Relaxed structures: In0.5Ga0.5As/In0.375Al0.625As0.9375Sb0.0625 on InP(001)

Each layer is strained to the substrate's lattice, and an alloy is one quasirandom cell.

A superlattice of the two layers (Al15As47Ga12In21Sb), relaxed in r2SCAN:
96
Lattice="8.3226 0 0 0 8.3226 0 0 0 34.9702" pbc="T T T"
Ga 4.172 4.189 0.63
Ga 8.301 4.192 0.621
In 8.302 8.302 0.649
Ga 4.175 8.295 0.656
As 2.076 4.171 1.951
As 6.236 4.246 2.026
As 2.186 0.001 2.07
As 6.131 8.231 2.144
Ga 6.2 6.199 3.546
In 2.123 2.126 3.582
In 6.205 2.116 3.582
In 2.112 6.206 3.584
As 8.203 6.239 4.968
As 0.003 2.076 5.095
As 4.275 6.136 5.089
As 4.165 2.192 5.217
Ga 4.206 4.205 6.617
In 8.286 4.2 6.604
In 4.2 8.287 6.615
In 8.276 8.278 6.61
As 2.186 4.27 8.022
As 6.142 4.166 8.139
As 2.076 8.214 8.134
As 6.239 0.006 8.252
In 2.114 2.115 9.539
Ga 2.119 6.205 9.53
Ga 6.212 6.213 9.543
Ga 6.204 2.12 9.561
As 0.003 6.141 10.847
As 8.217 2.187 10.959
As 4.167 6.238 10.953
As 4.265 2.078 11.065
Ga 4.194 4.195 12.369
Ga 8.283 4.203 12.354
Ga 4.203 8.282 12.38
In 8.288 8.288 12.37
As 2.077 4.168 13.657
As 6.239 4.271 13.786
As 2.19 8.321 13.762
As 6.138 8.209 13.893
In 2.123 2.116 15.28
In 6.208 2.11 15.297
In 2.115 6.209 15.291
Ga 6.203 6.204 15.324
As 8.234 6.242 16.714
As 0.011 2.072 16.803
As 4.247 6.135 16.832
As 4.159 2.185 16.922
Al 4.174 4.184 18.329
In 8.32 4.185 18.329
In 4.18 8.298 18.344
In 8.311 8.292 18.343
As 2.194 4.191 19.806
As 6.138 4.172 19.799
As 2.084 8.29 19.925
As 6.246 8.301 19.954
Al 2.117 2.109 21.177
Al 6.22 2.125 21.178
Al 6.22 6.183 21.235
Al 2.117 6.206 21.258
As 0 2.206 22.47
As 4.178 2.097 22.576
As 8.315 6.109 22.558
As 4.185 6.214 22.664
Al 4.256 0.028 23.946
In 8.242 0.028 23.95
Al -0.001 4.118 24.017
Al 4.168 4.118 24.027
As 2.082 4.051 25.386
As 6.244 4.059 25.388
Sb 2.182 0.082 25.517
As 6.133 0.104 25.504
Al 6.21 2.126 26.925
In 6.205 6.207 26.924
Al 2.103 2.216 27.016
In 2.11 6.103 27.013
As 8.299 2.116 28.284
As 4.18 2.223 28.393
As 8.297 6.23 28.477
As 4.184 6.125 28.587
In 0.002 0.063 29.937
In 4.156 0.058 29.937
Al 4.179 4.123 29.975
In 8.296 4.118 29.987
As 2.188 4.128 31.436
As 2.079 0.032 31.54
As 6.24 0.026 31.529
As 6.124 4.131 31.469
Al 2.109 6.213 32.795
Al 6.211 6.22 32.801
Al 2.112 2.11 32.881
Al 6.212 2.1 32.866
As 8.321 6.148 34.097
As 8.309 2.181 34.168
As 4.16 6.249 34.201
As 4.177 2.075 34.273
